Relaxed point defects in Zr10N5CaSrBi2 (Cmcm)

Each is one defect in a periodic cell, named by the atoms that it adds and removes. Nearby atoms may have rearranged, and its site needn't be the most stable one. Unless it was free, the lattice is the bulk crystal's, which may come from another functional.

One interstitial He atom (Bi16Ca8HeN40Sr8Zr80), relaxed in r2SCAN with the lattice free:
153
Lattice="0 0.0002 -9.1253 -9.0533 0.0068 -4.5626 6.7622 37.11 -0.0006" pbc="T T T"
Zr -6.792 1.37 -12.553
N -6.79 3.608 -12.553
Zr -6.788 5.847 -12.553
Zr -6.787 10.789 -12.554
Sr -4.548 20.167 -12.584
Bi -4.567 24.165 -12.554
Zr -2.306 26.518 -12.553
N -2.3 28.721 -12.554
Zr -2.298 30.952 -12.554
Zr -2.294 36.082 -12.554
Ca -4.519 13.46 -12.55
Bi -4.539 16.551 -12.522
Zr -4.528 1.038 -10.272
Zr -6.789 3.757 -10.272
Zr -2.263 3.754 -10.272
N -6.787 5.98 -10.272
N -2.261 5.976 -10.272
Zr -4.525 6.168 -10.272
Zr -6.787 8.242 -10.272
Zr -2.259 8.238 -10.272
N -4.523 8.399 -10.272
Zr -4.521 10.601 -10.272
Bi -2.253 12.945 -10.271
Sr -2.276 16.983 -10.271
Bi -2.311 20.502 -10.271
Ca -2.303 23.63 -10.273
N -2.303 26.252 -10.273
Zr -0.04 26.331 -10.273
N 2.226 26.253 -10.273
Zr -2.3 28.609 -10.273
Zr 2.226 28.607 -10.273
Zr -0.034 31.272 -10.272
N -0.033 33.511 -10.272
Zr -2.296 33.685 -10.272
Zr 2.23 33.681 -10.272
Zr -0.031 35.75 -10.272
N -2.295 35.92 -10.272
N 2.232 35.917 -10.272
N -4.528 1.2 -7.99
N -0.002 1.197 -7.99
Zr -6.792 1.37 -7.991
Zr -2.265 1.366 -7.99
Zr -4.527 3.435 -7.99
Zr 0 3.432 -7.99
N -6.79 3.608 -7.99
N -2.263 3.605 -7.99
Zr -6.788 5.847 -7.99
Zr -2.261 5.844 -7.99
Zr -4.522 8.51 -7.99
Zr 0.003 8.506 -7.99
Zr -6.787 10.789 -7.99
Zr -2.255 10.787 -7.99
N -4.521 10.864 -7.99
N 0.005 10.863 -7.99
Ca -4.519 13.46 -7.993
Ca 0.009 13.483 -7.99
Bi -4.539 16.55 -8.021
Bi -0.011 16.605 -7.99
Sr -0.021 20.115 -7.99
Sr -4.547 20.167 -7.958
Bi -4.567 24.165 -7.991
Bi -0.04 24.179 -7.991
Zr -2.306 26.518 -7.992
Zr 2.231 26.515 -7.991
N -2.3 28.721 -7.991
N 2.228 28.718 -7.991
Zr -0.036 28.878 -7.991
Zr 4.49 28.876 -7.991
Zr 2.228 30.948 -7.991
Zr -2.298 30.951 -7.991
N -0.035 31.14 -7.991
N 4.492 31.137 -7.991
Zr -0.033 33.363 -7.991
Zr 4.494 33.359 -7.991
Zr -2.294 36.082 -7.991
Zr 2.232 36.078 -7.991
Zr -4.529 1.038 -5.709
Zr -0.002 1.035 -5.709
Zr -6.789 3.757 -5.709
Zr -2.263 3.753 -5.709
N -6.788 5.98 -5.709
N -2.261 5.976 -5.709
Zr -4.525 6.168 -5.709
Zr 0.002 6.165 -5.709
Zr -6.786 8.242 -5.709
Zr -2.26 8.238 -5.709
N -4.523 8.399 -5.709
N 0.004 8.395 -5.709
Zr -4.521 10.601 -5.709
Zr 0.005 10.599 -5.709
Bi -2.255 12.949 -5.709
Bi 2.268 12.941 -5.709
Sr -2.271 16.95 -5.709
Sr 2.256 16.982 -5.709
He -4.547 18.599 -5.71
Bi 2.275 20.5 -5.708
Bi -2.211 20.579 -5.708
Ca 2.222 23.627 -5.71
Ca -2.304 23.662 -5.71
N 2.227 26.249 -5.71
N -2.302 26.256 -5.71
Zr -0.037 26.33 -5.71
Zr 4.488 26.323 -5.71
Zr -2.299 28.61 -5.71
Zr 2.226 28.606 -5.71
Zr -0.034 31.272 -5.71
Zr 4.492 31.269 -5.71
N -0.033 33.511 -5.71
N 4.494 33.509 -5.71
Zr -2.296 33.685 -5.71
Zr 2.23 33.681 -5.71
Zr 4.496 35.746 -5.71
Zr -0.031 35.75 -5.71
N -2.295 35.92 -5.71
N 2.232 35.916 -5.71
N -4.528 1.2 -3.428
N -0.002 1.196 -3.428
Zr -2.265 1.366 -3.428
Zr -4.527 3.435 -3.428
Zr 0 3.432 -3.428
N -2.263 3.605 -3.428
Zr -2.261 5.844 -3.428
Zr -4.522 8.51 -3.428
Zr 0.004 8.506 -3.428
Zr -2.255 10.787 -3.428
N -4.521 10.864 -3.428
N 0.005 10.863 -3.428
Ca 0.009 13.483 -3.428
Bi -0.012 16.605 -3.427
Sr -0.021 20.115 -3.427
Bi -0.04 24.179 -3.429
Zr 2.231 26.515 -3.429
N 2.228 28.718 -3.429
Zr -0.036 28.878 -3.429
Zr 4.49 28.876 -3.429
Zr 2.228 30.948 -3.429
N -0.035 31.14 -3.429
N 4.492 31.137 -3.429
Zr -0.033 33.363 -3.428
Zr 4.494 33.359 -3.429
Zr 2.232 36.078 -3.428
Zr -0.002 1.035 -1.146
Zr 0.002 6.165 -1.146
N 0.004 8.395 -1.146
Zr 0.005 10.599 -1.146
Bi 2.27 12.945 -1.146
Sr 2.253 16.949 -1.146
Bi 2.175 20.575 -1.146
Ca 2.223 23.659 -1.147
Zr 4.488 26.329 -1.147
Zr 4.492 31.269 -1.147
N 4.494 33.508 -1.147
Zr 4.496 35.746 -1.147
